Relaxed structures: Fm-3m Xe(110) on Pnma Ca2Ge(011)

3 cells of Xe(110) on 1 of Ca2Ge(011), with [1-1-2] along [100]; the film is strained by +1.6% and −3.7% in the plane and +1.0% along its normal. The learned potential PET-MAD placed the film on the substrate, for up to three pairs of terminations. DFT then relaxed up to 6 Å on each side of the interface, with the rest of the substrate held and the rest of the film rigid, and the same atoms of each slab alone.

The interface (Ca48Ge24Xe27), relaxed in r2SCAN+rVV10:
99
Lattice="7.6155 0 0 0 10.2095 0 0 0 57.6" pbc="T T F"
Ca 3.221 3.78 6.519
Ca 0.574 8.887 6.527
Ca 6.296 1.536 7.222
Ca 5.124 6.643 7.222
Ge 1.701 1.372 7.47
Ge 2.105 6.477 7.469
Ge 5.499 4.047 8.603
Ca 2.976 9.109 8.647
Ge 5.92 9.154 8.606
Ca 0.832 4.005 8.652
Ca 3.775 2.023 9.878
Ca 0.034 7.133 9.882
Ca 0.181 0.772 10.357
Ca 3.627 5.876 10.355
Ca 6.441 3.888 11.499
Ca 4.983 8.993 11.499
Ge 1.877 3.675 11.613
Ge 1.931 8.78 11.613
Ge 5.685 1.345 12.862
Ge 5.738 6.449 12.862
Ca 2.633 1.132 12.976
Ca 1.175 6.237 12.976
Ca 3.948 4.218 14.058
Ca 7.475 9.322 14.058
Ca 0.141 3.081 14.668
Ca 3.667 8.185 14.668
Ca 4.983 1.061 15.75
Ca 6.441 6.166 15.75
Ge 1.931 0.849 15.864
Ge 1.877 5.954 15.864
Ge 5.685 3.623 17.113
Ge 5.738 8.728 17.113
Ca 2.633 3.411 17.227
Ca 1.175 8.515 17.227
Ca 7.475 1.391 18.309
Ca 3.948 6.496 18.309
Ca 3.667 0.254 18.918
Ca 0.141 5.359 18.918
Ca 4.983 3.339 20.001
Ca 6.441 8.444 20.001
Ge 1.931 3.127 20.114
Ge 1.877 8.232 20.114
Ge 5.738 0.796 21.364
Ge 5.685 5.901 21.364
Ca 1.175 0.584 21.478
Ca 2.633 5.689 21.478
Ca 7.475 3.669 22.56
Ca 3.948 8.774 22.56
Ca 3.667 2.532 23.169
Ca 0.141 7.637 23.169
Ca 6.441 0.513 24.252
Ca 4.983 5.617 24.252
Ge 1.877 0.3 24.365
Ge 1.931 5.405 24.365
Ge 5.738 3.075 25.614
Ge 5.685 8.179 25.614
Ca 1.216 2.87 25.726
Ca 2.598 7.976 25.725
Ca 3.994 0.866 26.87
Ca 7.429 5.967 26.864
Ca 3.825 4.735 27.348
Ca 7.6 9.849 27.349
Ge 2.109 2.679 28.629
Ca 6.783 2.747 28.555
Ge 1.703 7.786 28.631
Ca 4.646 7.849 28.56
Ge 5.513 0.276 29.728
Ge 5.911 5.379 29.738
Ca 2.494 0.083 30.004
Ca 1.321 5.183 29.996
Ca 4.391 2.96 30.626
Ca 7.047 8.065 30.626
Xe 0.646 0.98 33.29
Xe 2.918 4.524 33.487
Xe 5.405 7.911 33.684
Xe 6.794 4.418 35.5
Xe 4.266 1.107 35.611
Xe 1.656 7.865 35.608
Xe 0.43 1.051 37.744
Xe 2.948 4.465 37.778
Xe 5.494 7.839 37.833
Xe 4.219 1.039 39.955
Xe 6.758 4.442 39.955
Xe 1.681 7.846 39.955
Xe 0.411 1.039 42.141
Xe 2.95 4.442 42.141
Xe 5.489 7.846 42.141
Xe 4.219 1.039 44.327
Xe 6.758 4.442 44.327
Xe 1.681 7.846 44.327
Xe 0.401 1.045 46.556
Xe 2.939 4.448 46.556
Xe 5.477 7.851 46.556
Xe 4.193 1.041 48.771
Xe 6.732 4.444 48.771
Xe 1.655 7.847 48.771
Xe 0.41 1.065 51.058
Xe 2.948 4.468 51.058
Xe 5.487 7.871 51.058

The strained slab of Fm-3m Xe(110) alone (Xe27), relaxed in r2SCAN+rVV10:
27
Lattice="7.6155 0 0 0 10.2095 0 0 0 32" pbc="T T F"
Xe 0.395 1.033 7.081
Xe 2.935 4.437 7.093
Xe 5.483 7.831 7.091
Xe 4.201 1.024 9.361
Xe 6.738 4.426 9.374
Xe 1.663 7.833 9.368
Xe 0.397 1.021 11.586
Xe 2.934 4.424 11.584
Xe 5.47 7.831 11.585
Xe 4.21 1.022 13.816
Xe 6.749 4.425 13.816
Xe 1.672 7.828 13.816
Xe 0.402 1.022 16.002
Xe 2.941 4.425 16.002
Xe 5.479 7.828 16.002
Xe 4.21 1.022 18.188
Xe 6.749 4.425 18.188
Xe 1.672 7.828 18.188
Xe 0.391 1.027 20.418
Xe 2.93 4.43 20.418
Xe 5.468 7.833 20.418
Xe 4.184 1.024 22.633
Xe 6.723 4.427 22.633
Xe 1.646 7.83 22.633
Xe 0.401 1.048 24.919
Xe 2.939 4.451 24.919
Xe 5.478 7.854 24.919
